Relaxed structures from a DFT study of these cases:
- Ge2H6 adsorbed on dried amorphous SiO2, with strained, exposed Si and 1.4 free OH per nm²
- the reaction Ge2H6 → GeH2(GeH3)* + H* (opening one of the surface's Si-O bonds) on dried amorphous SiO2, with strained, exposed Si and 1.4 free OH per nm²
- the reaction Ge2H6 → GeH3* + GeH3* (opening one of the surface's Si-O bonds) on dried amorphous SiO2, with strained, exposed Si and 1.4 free OH per nm²
- the reaction Ge2H6 → Ge2H5* + H* (with the H going to the surface's O, opening one of the surface's Si-O bonds) on dried amorphous SiO2, with strained, exposed Si and 1.4 free OH per nm²
- the reaction O-H* + Ge2H6 → O-GeH2(GeH3)* + H2 on dried amorphous SiO2, with strained, exposed Si and 1.4 free OH per nm²
- the reaction O-H* + Ge2H6 → O-GeH3* + GeH4 on dried amorphous SiO2, with strained, exposed Si and 1.4 free OH per nm²

They can include metastable forms and reference structures, such as a clean host or a free molecule. Learned potentials proposed many of the starting structures, and made any amorphous part.

A slab (Ge2H14O58Si29), relaxed in r2SCAN+rVV10 with the first 34 atoms held:
103
Lattice="12.0481 0 0 -0.1842 12.0409 0 0 0 30" pbc="T T F"
H 6.495 8.504 6
H 1.397 2.37 6.221
H 5.891 4.253 6.189
H 11.44 11.547 6.236
O 0.269 11.59 6.618
O 0.771 2.226 6.933
O 8.161 3.645 7.092
H 10.634 4.226 7.212
Si 6.606 3.958 7.436
Si 6.571 8.685 7.449
Si 0.771 0.764 7.654
O 7.192 10.182 7.744
H 2.94 4.14 7.884
Si 9.444 3.98 8.027
O 5.941 2.668 8.148
O 7.549 7.546 8.092
O 5.076 8.57 8.086
O 2.237 0.405 8.21
O 6.488 5.182 8.481
O 9.145 0.083 8.704
O 11.695 0.874 8.784
O 9.067 5.368 8.81
O 3.884 10.753 8.875
O 9.703 2.679 8.951
Si 7.654 6.183 8.968
Si 7.948 10.878 9
Si 3.326 0.06 9.346
Si 10.2 1.178 9.301
Si 4.285 9.267 9.312
O 8.806 9.659 9.647
O 2.968 8.441 9.835
O 6.863 11.426 10.101
O 5.329 9.28 10.562
O 2.308 11.819 10.685
Si 2.977 4.296 9.354
O 3.075 5.888 9.519
Si 5.34 2.507 9.635
O 4.485 1.142 9.653
O 4.329 3.695 10.007
O 1.74 3.65 10.204
O 7.4 6.401 10.554
Si 2.862 7.041 10.602
O 6.588 2.655 10.653
O 10.472 1.081 10.869
O 1.401 6.794 11.264
Si 9.109 9.528 11.279
O 9.172 3.251 11.536
O 4.091 7.123 11.67
O 10.523 10.173 11.731
Si 7.073 11.626 11.68
O 8.121 0.94 11.837
Si 7.739 2.518 11.754
Si 1.371 3.327 11.762
O 9.015 7.997 11.787
Si 10.456 2.302 11.921
O 11.813 3.161 11.888
Si 7.74 7.008 12.018
Si 5.05 8.42 11.955
O 7.952 10.339 12.084
Si 2.032 0.298 12.16
O 2.105 1.94 12.22
O 6.45 7.862 12.519
O 0.315 11.924 12.497
O 5.797 11.934 12.643
O 1.784 4.635 12.676
Si 1.204 6.177 12.755
O 4.315 9.392 13.009
Si 11.338 10.769 13.01
O 8.068 5.891 13.149
O 7.234 2.957 13.198
O 10.203 1.605 13.337
O 11.744 6.12 13.35
O 2.829 11.642 13.251
O 0.226 9.567 13.561
O 1.941 7.325 13.667
H 4.51 3.866 13.764
Si 3.614 10.441 14.022
O 10.267 11.341 14.148
Si 9.338 0.526 14.236
Si 6.266 0.079 14.277
O 7.702 11.724 14.306
Si 1.204 8.59 14.414
Si 7.545 2.642 14.761
Si 8.275 5.696 14.767
H 1.092 2.52 14.923
Si 11.415 6.359 14.949
O 2.476 9.565 14.868
O 4.859 11.175 14.862
O 6.261 1.573 14.997
Ge 3.933 4.162 15.142
O 9.81 6.143 15.109
H 3.343 5.566 15.152
O 8.828 1.741 15.264
O 7.859 4.167 15.277
O 0.102 7.788 15.365
O 7.351 6.728 15.6
H 2.93 1.134 15.829
Ge 2.318 2.531 15.836
H 6.455 6.458 15.811
O 0.122 5.26 15.877
H 11.742 4.408 15.986
H 5.09 4.149 16.147
H 1.846 2.847 17.251

A slab (Ge2H14O58Si29), relaxed in r2SCAN+rVV10 with the first 34 atoms held:
103
Lattice="12.0481 0 0 -0.1842 12.0409 0 0 0 30" pbc="T T F"
H 6.495 8.504 6
H 1.397 2.37 6.221
H 5.891 4.253 6.189
H 11.44 11.547 6.236
O 0.269 11.59 6.618
O 0.771 2.226 6.933
O 8.161 3.645 7.092
H 10.634 4.226 7.212
Si 6.606 3.958 7.436
Si 6.571 8.685 7.449
Si 0.771 0.764 7.654
O 7.192 10.182 7.744
H 2.94 4.14 7.884
Si 9.444 3.98 8.027
O 5.941 2.668 8.148
O 7.549 7.546 8.092
O 5.076 8.57 8.086
O 2.237 0.405 8.21
O 6.488 5.182 8.481
O 9.145 0.083 8.704
O 11.695 0.874 8.784
O 9.067 5.368 8.81
O 3.884 10.753 8.875
O 9.703 2.679 8.951
Si 7.654 6.183 8.968
Si 7.948 10.878 9
Si 3.326 0.06 9.346
Si 10.2 1.178 9.301
Si 4.285 9.267 9.312
O 8.806 9.659 9.647
O 2.968 8.441 9.835
O 6.863 11.426 10.101
O 5.329 9.28 10.562
O 2.308 11.819 10.685
Si 2.979 4.296 9.354
O 3.073 5.888 9.519
Si 5.34 2.506 9.635
O 4.484 1.142 9.652
O 4.332 3.697 10.007
O 1.743 3.647 10.204
O 6.59 2.65 10.65
O 7.399 6.401 10.554
Si 2.862 7.041 10.602
O 10.469 1.08 10.869
O 1.402 6.793 11.266
Si 9.11 9.527 11.279
O 9.172 3.249 11.538
O 4.091 7.123 11.669
O 10.524 10.172 11.729
Si 7.072 11.624 11.681
O 8.12 0.939 11.846
Si 7.738 2.517 11.755
Si 1.371 3.325 11.762
O 9.016 7.996 11.786
Si 10.457 2.301 11.921
O 11.814 3.16 11.883
Si 7.741 7.007 12.017
Si 5.05 8.419 11.954
O 7.953 10.338 12.084
Si 2.032 0.296 12.161
O 2.104 1.938 12.222
O 6.45 7.86 12.519
O 0.315 11.921 12.497
O 5.795 11.93 12.644
O 1.784 4.633 12.675
Si 1.204 6.175 12.756
O 4.315 9.388 13.011
Si 11.337 10.767 13.01
O 8.068 5.889 13.147
O 7.228 2.961 13.195
O 2.83 11.64 13.25
O 10.208 1.603 13.337
O 11.745 6.116 13.352
O 0.224 9.565 13.562
O 1.941 7.323 13.668
H 4.48 3.824 13.767
Si 3.614 10.438 14.022
O 10.263 11.339 14.145
Si 9.335 0.525 14.232
Si 6.265 0.077 14.278
O 7.7 11.721 14.31
Si 1.203 8.588 14.415
Si 7.539 2.644 14.758
Si 8.274 5.697 14.765
H 1.051 2.524 14.925
O 2.474 9.564 14.868
O 4.857 11.173 14.863
O 6.257 1.572 14.994
Si 11.415 6.356 14.952
Ge 3.912 4.128 15.147
O 9.81 6.139 15.111
H 3.34 5.54 15.157
O 8.824 1.744 15.256
O 7.852 4.17 15.275
O 0.102 7.785 15.366
O 7.358 6.738 15.596
H 2.87 1.115 15.827
Ge 2.277 2.519 15.838
H 6.442 6.504 15.758
O 0.12 5.258 15.883
H 11.733 4.41 15.999
H 5.068 4.1 16.151
H 1.815 2.841 17.255

A slab (Ge2H14O58Si29), relaxed in r2SCAN+rVV10 with the first 34 atoms held:
103
Lattice="12.0481 0 0 -0.1842 12.0409 0 0 0 30" pbc="T T F"
H 6.495 8.504 6
H 1.397 2.37 6.221
H 5.891 4.253 6.189
H 11.44 11.547 6.236
O 0.269 11.59 6.618
O 0.771 2.226 6.933
O 8.161 3.645 7.092
H 10.634 4.226 7.212
Si 6.606 3.958 7.436
Si 6.571 8.685 7.449
Si 0.771 0.764 7.654
O 7.192 10.182 7.744
H 2.94 4.14 7.884
Si 9.444 3.98 8.027
O 5.941 2.668 8.148
O 7.549 7.546 8.092
O 5.076 8.57 8.086
O 2.237 0.405 8.21
O 6.488 5.182 8.481
O 9.145 0.083 8.704
O 11.695 0.874 8.784
O 9.067 5.368 8.81
O 3.884 10.753 8.875
O 9.703 2.679 8.951
Si 7.654 6.183 8.968
Si 7.948 10.878 9
Si 3.326 0.06 9.346
Si 10.2 1.178 9.301
Si 4.285 9.267 9.312
O 8.806 9.659 9.647
O 2.968 8.441 9.835
O 6.863 11.426 10.101
O 5.329 9.28 10.562
O 2.308 11.819 10.685
Si 2.979 4.296 9.356
O 3.074 5.888 9.522
Si 5.341 2.506 9.635
O 4.485 1.141 9.652
O 4.334 3.697 10.006
O 1.744 3.647 10.208
O 6.595 2.644 10.645
O 7.393 6.405 10.552
Si 2.866 7.041 10.606
O 10.462 1.076 10.87
O 1.412 6.794 11.28
Si 9.113 9.527 11.274
O 9.172 3.245 11.543
O 4.1 7.123 11.667
O 10.533 10.163 11.714
Si 7.072 11.623 11.682
Si 7.734 2.52 11.759
Si 1.374 3.324 11.768
O 9.016 7.998 11.784
O 8.112 0.941 11.864
Si 10.458 2.296 11.923
O 11.814 3.154 11.885
Si 7.74 7.009 12.012
Si 5.051 8.422 11.957
O 7.962 10.343 12.085
Si 2.032 0.296 12.161
O 2.102 1.935 12.223
O 6.458 7.875 12.525
O 0.313 11.916 12.489
O 5.795 11.919 12.647
O 1.786 4.626 12.684
Si 1.21 6.167 12.767
O 4.314 9.389 13.014
Si 11.34 10.759 12.998
O 8.072 5.899 13.144
O 7.215 2.981 13.19
O 10.21 1.593 13.336
O 11.741 6.113 13.344
O 2.824 11.638 13.256
O 0.228 9.559 13.552
O 1.941 7.31 13.69
Si 3.608 10.436 14.026
O 10.252 11.324 14.125
Si 9.329 0.52 14.231
Si 6.26 0.078 14.28
O 7.694 11.709 14.328
Si 1.196 8.581 14.42
H 0.533 1.743 14.793
Si 7.528 2.653 14.751
Si 8.257 5.69 14.764
Si 11.41 6.346 14.944
O 2.467 9.563 14.871
O 4.854 11.17 14.867
O 6.252 1.577 14.982
O 9.803 6.131 15.106
O 8.815 1.751 15.24
O 7.84 4.172 15.28
O 0.078 7.787 15.359
H 7.271 7.578 15.452
O 7.24 6.631 15.596
H 11.84 4.377 15.943
O 0.138 5.269 15.872
H 2.527 1.075 16.108
Ge 1.046 1.419 16.192
H -0.123 10.337 16.521
H 10.145 11.971 17.044
H 0.888 2.67 17.053
Ge 11.639 11.678 17.181
H -0.082 11.578 18.666

A slab (Ge2H14O58Si29), relaxed in r2SCAN+rVV10 with the first 34 atoms held:
103
Lattice="12.0481 0 0 -0.1842 12.0409 0 0 0 30" pbc="T T F"
H 6.495 8.504 6
H 1.397 2.37 6.221
H 5.891 4.253 6.189
H 11.44 11.547 6.236
O 0.269 11.59 6.618
O 0.771 2.226 6.933
O 8.161 3.645 7.092
H 10.634 4.226 7.212
Si 6.606 3.958 7.436
Si 6.571 8.685 7.449
Si 0.771 0.764 7.654
O 7.192 10.182 7.744
H 2.94 4.14 7.884
Si 9.444 3.98 8.027
O 5.941 2.668 8.148
O 7.549 7.546 8.092
O 5.076 8.57 8.086
O 2.237 0.405 8.21
O 6.488 5.182 8.481
O 9.145 0.083 8.704
O 11.695 0.874 8.784
O 9.067 5.368 8.81
O 3.884 10.753 8.875
O 9.703 2.679 8.951
Si 7.654 6.183 8.968
Si 7.948 10.878 9
Si 3.326 0.06 9.346
Si 10.2 1.178 9.301
Si 4.285 9.267 9.312
O 8.806 9.659 9.647
O 2.968 8.441 9.835
O 6.863 11.426 10.101
O 5.329 9.28 10.562
O 2.308 11.819 10.685
Si 2.977 4.296 9.355
O 3.074 5.888 9.522
Si 5.34 2.507 9.636
O 4.485 1.141 9.652
O 4.331 3.696 10.006
O 1.741 3.649 10.205
O 7.392 6.406 10.551
Si 2.863 7.041 10.605
O 6.589 2.652 10.652
O 10.467 1.079 10.87
O 1.405 6.795 11.271
Si 9.112 9.531 11.277
O 9.172 3.248 11.539
O 4.097 7.123 11.669
O 10.525 10.175 11.729
Si 7.071 11.626 11.681
O 8.117 0.941 11.848
Si 7.737 2.519 11.758
Si 1.372 3.325 11.764
O 9.016 8 11.785
Si 10.457 2.299 11.922
O 11.814 3.157 11.886
Si 7.742 7.01 12.01
Si 5.051 8.421 11.956
O 7.954 10.34 12.085
Si 2.034 0.297 12.161
O 2.107 1.938 12.219
O 6.457 7.871 12.526
O 0.316 11.924 12.499
O 5.795 11.929 12.645
O 1.782 4.633 12.677
Si 1.203 6.174 12.761
O 4.319 9.389 13.015
Si 11.339 10.77 13.011
O 8.075 5.895 13.138
O 7.231 2.965 13.199
O 2.833 11.638 13.248
O 10.204 1.6 13.337
O 11.741 6.116 13.353
O 0.224 9.566 13.562
O 1.938 7.323 13.674
H 4.482 3.834 13.846
Si 3.612 10.439 14.024
O 10.261 11.335 14.147
Si 9.334 0.524 14.235
Si 6.264 0.08 14.278
O 7.698 11.714 14.315
Si 1.2 8.588 14.418
Si 7.541 2.647 14.762
Si 8.257 5.691 14.758
H 1.024 2.53 14.886
O 2.472 9.565 14.868
O 4.86 11.17 14.864
O 6.261 1.572 14.994
Si 11.404 6.359 14.951
O 9.793 6.163 15.105
Ge 3.902 4.118 15.227
O 8.822 1.739 15.259
O 7.873 4.168 15.278
H 3.321 5.524 15.254
H 7.211 7.557 15.423
O 0.092 7.789 15.365
O 7.213 6.611 15.581
H 2.797 1.087 15.811
Ge 2.23 2.505 15.828
O 0.098 5.263 15.888
H 11.727 4.406 15.992
H 5.031 4.038 16.252
H 1.713 2.79 17.235

A slab (Ge2H14O58Si29), relaxed in r2SCAN+rVV10 with the first 34 atoms held:
103
Lattice="12.0481 0 0 -0.1842 12.0409 0 0 0 30" pbc="T T F"
H 6.495 8.504 6
H 1.397 2.37 6.221
H 5.891 4.253 6.189
H 11.44 11.547 6.236
O 0.269 11.59 6.618
O 0.771 2.226 6.933
O 8.161 3.645 7.092
H 10.634 4.226 7.212
Si 6.606 3.958 7.436
Si 6.571 8.685 7.449
Si 0.771 0.764 7.654
O 7.192 10.182 7.744
H 2.94 4.14 7.884
Si 9.444 3.98 8.027
O 5.941 2.668 8.148
O 7.549 7.546 8.092
O 5.076 8.57 8.086
O 2.237 0.405 8.21
O 6.488 5.182 8.481
O 9.145 0.083 8.704
O 11.695 0.874 8.784
O 9.067 5.368 8.81
O 3.884 10.753 8.875
O 9.703 2.679 8.951
Si 7.654 6.183 8.968
Si 7.948 10.878 9
Si 3.326 0.06 9.346
Si 10.2 1.178 9.301
Si 4.285 9.267 9.312
O 8.806 9.659 9.647
O 2.968 8.441 9.835
O 6.863 11.426 10.101
O 5.329 9.28 10.562
O 2.308 11.819 10.685
Si 2.99 4.288 9.36
O 3.072 5.881 9.528
Si 5.349 2.498 9.632
O 4.485 1.14 9.653
O 4.351 3.696 10.012
O 1.761 3.626 10.21
O 7.379 6.414 10.546
O 6.635 2.608 10.602
Si 2.866 7.039 10.607
O 10.429 1.054 10.875
O 1.414 6.793 11.286
Si 9.14 9.52 11.259
O 9.184 3.215 11.617
O 10.589 10.114 11.636
O 4.106 7.119 11.663
Si 7.088 11.613 11.687
Si 7.724 2.524 11.769
Si 1.374 3.304 11.766
O 9.019 7.994 11.775
O 8.093 0.946 11.948
O 11.818 3.118 11.869
Si 10.47 2.247 11.964
Si 7.735 7.021 12
Si 5.047 8.423 11.955
O 8.016 10.359 12.084
Si 2.035 0.284 12.164
O 2.106 1.922 12.24
O 6.462 7.894 12.527
O 0.319 11.895 12.476
O 1.773 4.612 12.68
O 5.81 11.849 12.662
Si 1.201 6.151 12.767
Si 11.346 10.72 12.945
O 4.299 9.373 13.018
O 7.1 3.058 13.133
O 8.056 5.905 13.124
O 11.729 6.105 13.34
O 2.825 11.627 13.26
O 10.305 1.526 13.38
O 0.242 9.527 13.513
O 1.939 7.278 13.704
Si 3.599 10.421 14.031
O 10.206 11.233 14.021
Si 6.261 0.047 14.293
Si 9.345 0.489 14.271
Si 1.191 8.561 14.408
O 7.691 11.679 14.415
Si 7.444 2.696 14.68
Si 8.216 5.71 14.743
O 6.207 1.578 14.923
Si 11.378 6.346 14.934
O 2.456 9.545 14.873
O 4.844 11.147 14.88
O 8.751 1.831 15.11
O 9.769 6.126 15.094
O 7.752 4.206 15.254
H 7.145 7.602 15.26
O 0.057 7.784 15.349
O 7.215 6.691 15.553
O 0.079 5.258 15.877
H 11.715 4.396 15.962
H 10.074 0.165 16.185
H 9.399 9.903 16.884
H 6.205 11.608 17.279
Ge 9.433 11.336 17.389
H 7.488 1.639 18.117
Ge 7.501 0.118 18.157
H 10.56 11.505 18.4
H 7.095 11.687 19.589

A slab (Ge2H14O58Si29), relaxed in r2SCAN+rVV10 with the first 34 atoms held:
103
Lattice="12.0481 0 0 -0.1842 12.0409 0 0 0 30" pbc="T T F"
H 6.495 8.504 6
H 1.397 2.37 6.221
H 5.891 4.253 6.189
H 11.44 11.547 6.236
O 0.269 11.59 6.618
O 0.771 2.226 6.933
O 8.161 3.645 7.092
H 10.634 4.226 7.212
Si 6.606 3.958 7.436
Si 6.571 8.685 7.449
Si 0.771 0.764 7.654
O 7.192 10.182 7.744
H 2.94 4.14 7.884
Si 9.444 3.98 8.027
O 5.941 2.668 8.148
O 7.549 7.546 8.092
O 5.076 8.57 8.086
O 2.237 0.405 8.21
O 6.488 5.182 8.481
O 9.145 0.083 8.704
O 11.695 0.874 8.784
O 9.067 5.368 8.81
O 3.884 10.753 8.875
O 9.703 2.679 8.951
Si 7.654 6.183 8.968
Si 7.948 10.878 9
Si 3.326 0.06 9.346
Si 10.2 1.178 9.301
Si 4.285 9.267 9.312
O 8.806 9.659 9.647
O 2.968 8.441 9.835
O 6.863 11.426 10.101
O 5.329 9.28 10.562
O 2.308 11.819 10.685
Si 2.978 4.296 9.355
O 3.074 5.888 9.521
Si 5.341 2.506 9.636
O 4.485 1.141 9.652
O 4.333 3.696 10.006
O 1.743 3.648 10.206
O 7.392 6.406 10.551
Si 2.863 7.041 10.604
O 6.591 2.648 10.65
O 10.466 1.078 10.87
O 1.404 6.794 11.27
Si 9.112 9.53 11.277
O 9.172 3.247 11.54
O 4.097 7.122 11.667
O 10.526 10.174 11.727
Si 7.071 11.624 11.681
Si 7.737 2.518 11.759
Si 1.373 3.325 11.765
O 9.016 7.999 11.785
O 8.117 0.939 11.853
Si 10.458 2.299 11.922
O 11.815 3.156 11.884
Si 7.741 7.009 12.01
Si 5.05 8.42 11.956
O 7.954 10.338 12.085
Si 2.034 0.297 12.161
O 2.108 1.938 12.22
O 6.457 7.871 12.526
O 0.316 11.923 12.498
O 5.794 11.926 12.644
O 1.782 4.633 12.678
Si 1.202 6.174 12.76
O 4.316 9.386 13.014
Si 11.339 10.769 13.009
O 8.073 5.895 13.139
O 7.227 2.966 13.198
O 2.832 11.637 13.248
O 10.207 1.599 13.338
O 11.739 6.116 13.351
O 0.223 9.565 13.561
O 1.937 7.322 13.673
H 4.496 3.878 13.88
Si 3.611 10.437 14.024
O 10.26 11.334 14.144
Si 9.332 0.523 14.232
Si 6.263 0.077 14.278
O 7.697 11.712 14.315
Si 1.199 8.587 14.417
Si 7.538 2.646 14.761
Si 8.255 5.688 14.758
H 1.033 2.55 14.875
Si 11.402 6.359 14.949
O 2.47 9.564 14.868
O 4.859 11.167 14.864
O 6.257 1.571 14.991
O 9.791 6.162 15.104
O 8.82 1.738 15.255
Ge 3.903 4.15 15.258
O 7.872 4.165 15.277
H 3.32 5.555 15.288
H 7.198 7.549 15.424
O 0.089 7.788 15.364
O 7.21 6.604 15.585
H 2.811 1.109 15.791
Ge 2.234 2.522 15.824
O 0.098 5.263 15.886
H 11.733 4.401 15.98
H 5.021 4.06 16.293
H 1.699 2.777 17.232

A slab (H8O58Si29), relaxed in r2SCAN+rVV10 with the first 34 atoms held:
95
Lattice="12.0481 0 0 -0.1842 12.0409 0 0 0 30" pbc="T T F"
H 6.495 8.504 6
H 1.397 2.37 6.221
H 5.891 4.253 6.189
H 11.44 11.547 6.236
O 0.269 11.59 6.618
O 0.771 2.226 6.933
O 8.161 3.645 7.092
H 10.634 4.226 7.212
Si 6.606 3.958 7.436
Si 6.571 8.685 7.449
Si 0.771 0.764 7.654
O 7.192 10.182 7.744
H 2.94 4.14 7.884
Si 9.444 3.98 8.027
O 5.941 2.668 8.148
O 7.549 7.546 8.092
O 5.076 8.57 8.086
O 2.237 0.405 8.21
O 6.488 5.182 8.481
O 9.145 0.083 8.704
O 11.695 0.874 8.784
O 9.067 5.368 8.81
O 3.884 10.753 8.875
O 9.703 2.679 8.951
Si 7.654 6.183 8.968
Si 7.948 10.878 9
Si 3.326 0.06 9.346
Si 10.2 1.178 9.301
Si 4.285 9.267 9.312
O 8.806 9.659 9.647
O 2.968 8.441 9.835
O 6.863 11.426 10.101
O 5.329 9.28 10.562
O 2.308 11.819 10.685
Si 2.98 4.294 9.355
O 3.069 5.887 9.522
Si 5.341 2.505 9.634
O 4.483 1.142 9.652
O 4.336 3.699 10.006
O 1.748 3.64 10.205
O 6.595 2.641 10.643
O 7.396 6.401 10.553
Si 2.861 7.041 10.604
O 10.465 1.078 10.87
O 1.405 6.797 11.277
Si 9.109 9.524 11.278
O 9.172 3.246 11.541
O 4.093 7.122 11.668
O 10.525 10.164 11.727
Si 7.071 11.622 11.682
Si 7.737 2.516 11.754
Si 1.374 3.323 11.764
O 9.013 7.994 11.786
O 8.118 0.937 11.861
Si 10.46 2.3 11.92
O 11.814 3.162 11.879
Si 7.738 7.006 12.017
Si 5.049 8.42 11.954
O 7.954 10.337 12.084
Si 2.029 0.292 12.161
O 2.093 1.932 12.23
O 6.448 7.861 12.522
O 0.312 11.912 12.495
O 5.792 11.924 12.642
O 1.791 4.627 12.677
Si 1.21 6.166 12.763
O 4.312 9.387 13.01
Si 11.335 10.759 13.01
O 8.062 5.887 13.147
O 7.214 2.974 13.186
O 10.219 1.601 13.337
O 2.822 11.635 13.255
O 11.747 6.11 13.351
O 0.223 9.557 13.564
O 1.946 7.307 13.686
Si 3.609 10.435 14.023
O 10.255 11.335 14.138
Si 9.329 0.526 14.222
Si 6.259 0.077 14.277
O 7.694 11.721 14.314
Si 1.2 8.578 14.418
Si 7.525 2.649 14.747
Si 8.271 5.696 14.765
O 2.472 9.556 14.87
O 4.853 11.171 14.862
O 6.249 1.576 14.982
Si 11.417 6.343 14.951
O 9.814 6.108 15.11
O 8.816 1.755 15.237
O 7.811 4.177 15.276
O 0.093 7.778 15.366
O 7.387 6.763 15.598
H 6.445 6.611 15.682
O 0.133 5.253 15.879
H 11.758 4.4 15.998

A slab (H8O58Si29), relaxed in r2SCAN+rVV10 with the first 34 atoms held:
95
Lattice="12.0481 0 0 -0.1842 12.0409 0 0 0 30" pbc="T T F"
H 6.495 8.504 6
H 1.397 2.37 6.221
H 5.891 4.253 6.189
H 11.44 11.547 6.235
O 0.269 11.591 6.618
O 0.771 2.226 6.933
O 8.161 3.645 7.092
H 10.633 4.226 7.212
Si 6.606 3.958 7.436
Si 6.571 8.685 7.449
Si 0.771 0.764 7.654
O 7.192 10.182 7.744
H 2.94 4.14 7.884
Si 9.444 3.98 8.027
O 5.941 2.668 8.148
O 7.549 7.546 8.092
O 5.076 8.57 8.086
O 2.237 0.405 8.21
O 6.488 5.182 8.481
O 9.145 0.083 8.704
O 11.695 0.874 8.784
O 9.067 5.368 8.81
O 3.884 10.753 8.875
O 9.703 2.679 8.951
Si 7.654 6.183 8.968
Si 7.948 10.878 9.001
Si 3.326 0.06 9.346
Si 10.2 1.178 9.301
Si 4.285 9.267 9.312
O 8.806 9.659 9.647
O 2.968 8.441 9.835
O 6.863 11.426 10.101
O 5.329 9.28 10.562
O 2.308 11.819 10.685
Si 2.98 4.294 9.355
O 3.068 5.887 9.523
Si 5.341 2.505 9.634
O 4.483 1.143 9.652
O 4.337 3.699 10.005
O 1.748 3.64 10.205
O 6.595 2.642 10.643
O 7.394 6.402 10.553
Si 2.86 7.041 10.604
O 10.466 1.078 10.87
O 1.405 6.797 11.277
Si 9.109 9.525 11.278
O 9.172 3.247 11.539
O 4.093 7.123 11.668
O 10.525 10.164 11.728
Si 7.071 11.623 11.682
Si 7.737 2.517 11.754
Si 1.374 3.323 11.764
O 9.013 7.994 11.786
O 8.119 0.938 11.858
Si 10.46 2.301 11.92
O 11.814 3.163 11.879
Si 7.738 7.006 12.016
Si 5.049 8.42 11.954
O 7.953 10.337 12.084
Si 2.028 0.293 12.162
O 2.094 1.933 12.229
O 6.448 7.859 12.523
O 0.312 11.912 12.495
O 5.792 11.926 12.642
O 1.791 4.628 12.677
Si 1.211 6.166 12.764
O 4.314 9.387 13.012
Si 11.335 10.76 13.011
O 8.063 5.885 13.144
O 7.217 2.974 13.186
O 10.217 1.602 13.337
O 2.823 11.636 13.254
O 11.748 6.109 13.353
O 0.223 9.558 13.564
O 1.946 7.308 13.686
Si 3.61 10.436 14.023
O 10.256 11.336 14.139
Si 9.33 0.528 14.223
Si 6.259 0.08 14.276
O 7.694 11.723 14.313
Si 1.201 8.579 14.419
Si 7.527 2.65 14.748
Si 8.272 5.698 14.762
O 2.473 9.557 14.869
O 4.853 11.173 14.862
O 6.25 1.578 14.983
Si 11.418 6.343 14.953
O 9.815 6.107 15.112
O 8.817 1.756 15.239
O 7.813 4.179 15.274
O 0.093 7.78 15.366
H 6.437 6.674 15.596
O 7.391 6.77 15.591
O 0.135 5.254 15.882
H 11.761 4.401 16.003

A slab (Ge2H14O58Si29), relaxed in r2SCAN+rVV10 with the first 34 atoms held:
103
Lattice="12.0481 0 0 -0.1842 12.0409 0 0 0 30" pbc="T T F"
H 6.495 8.504 6
H 1.397 2.37 6.221
H 5.891 4.253 6.189
H 11.44 11.547 6.236
O 0.269 11.59 6.618
O 0.771 2.226 6.933
O 8.161 3.645 7.092
H 10.634 4.226 7.212
Si 6.606 3.958 7.436
Si 6.571 8.685 7.449
Si 0.771 0.764 7.654
O 7.192 10.182 7.744
H 2.94 4.14 7.884
Si 9.444 3.98 8.027
O 5.941 2.668 8.148
O 7.549 7.546 8.092
O 5.076 8.57 8.086
O 2.237 0.405 8.21
O 6.488 5.182 8.481
O 9.145 0.083 8.704
O 11.695 0.874 8.784
O 9.067 5.368 8.81
O 3.884 10.753 8.875
O 9.703 2.679 8.951
Si 7.654 6.183 8.968
Si 7.948 10.878 9.001
Si 3.326 0.06 9.347
Si 10.2 1.178 9.301
Si 4.285 9.267 9.312
O 8.806 9.659 9.647
O 2.968 8.441 9.835
O 6.863 11.426 10.101
O 5.329 9.28 10.562
O 2.308 11.819 10.685
Si 2.931 4.257 9.376
Si 5.337 2.512 9.622
O 3.016 5.852 9.562
O 4.498 1.134 9.66
O 4.298 3.67 10.02
O 1.693 3.561 10.215
O 6.679 2.713 10.496
O 7.385 6.437 10.537
Si 2.866 7.038 10.623
O 10.348 0.997 10.886
Si 9.183 9.574 11.262
O 1.449 6.772 11.362
O 10.682 10.038 11.624
Si 7.671 2.642 11.745
O 4.122 7.128 11.661
Si 7.093 11.67 11.687
Si 1.333 3.193 11.778
O 9.206 3.186 11.775
O 9.02 8.052 11.768
Si 5.063 8.432 11.948
O 7.948 1.068 11.961
O 11.802 2.896 12.011
Si 7.748 7.078 11.97
Si 10.399 2.085 12.079
O 8.132 10.502 12.1
Si 2.071 0.242 12.173
O 2.147 1.868 12.255
O 6.477 7.928 12.512
O 0.379 11.793 12.46
O 5.784 11.831 12.649
O 1.76 4.494 12.674
Si 1.247 6.034 12.797
Si 11.662 10.416 12.86
O 6.887 3.342 12.952
O 0.739 9.24 13.04
O 4.367 9.385 13.032
O 8.078 5.968 13.082
O 11.757 6.021 13.33
O 2.846 11.593 13.278
O 10.165 1.246 13.46
O 2.077 7.01 13.823
Si 3.646 10.412 14.042
O 10.858 10.592 14.247
Si 6.141 0.212 14.251
Si 1.376 8.416 14.292
Si 7.095 3.054 14.526
O 7.561 11.975 14.53
Si 9.081 0.912 14.648
O 5.979 1.804 14.734
Si 8.159 5.913 14.704
Si 11.362 6.372 14.886
O 2.576 9.427 14.859
O 4.815 11.243 14.897
O 8.496 2.395 14.971
O 9.751 6.123 15.069
O 7.295 4.561 15.164
O 0.059 7.842 15.156
H 6.508 7.214 15.445
O 7.467 7.171 15.451
H 9.793 0.44 15.818
O 0.05 5.383 15.943
Ge 11.417 10.78 15.963
H 0.708 10.076 16.119
H 11.9 0.225 16.164
H 11.643 4.568 16.163
H 8.322 10.117 16.68
Ge 9.674 9.798 17.293
H 9.892 8.296 17.354
H 9.751 10.379 18.702
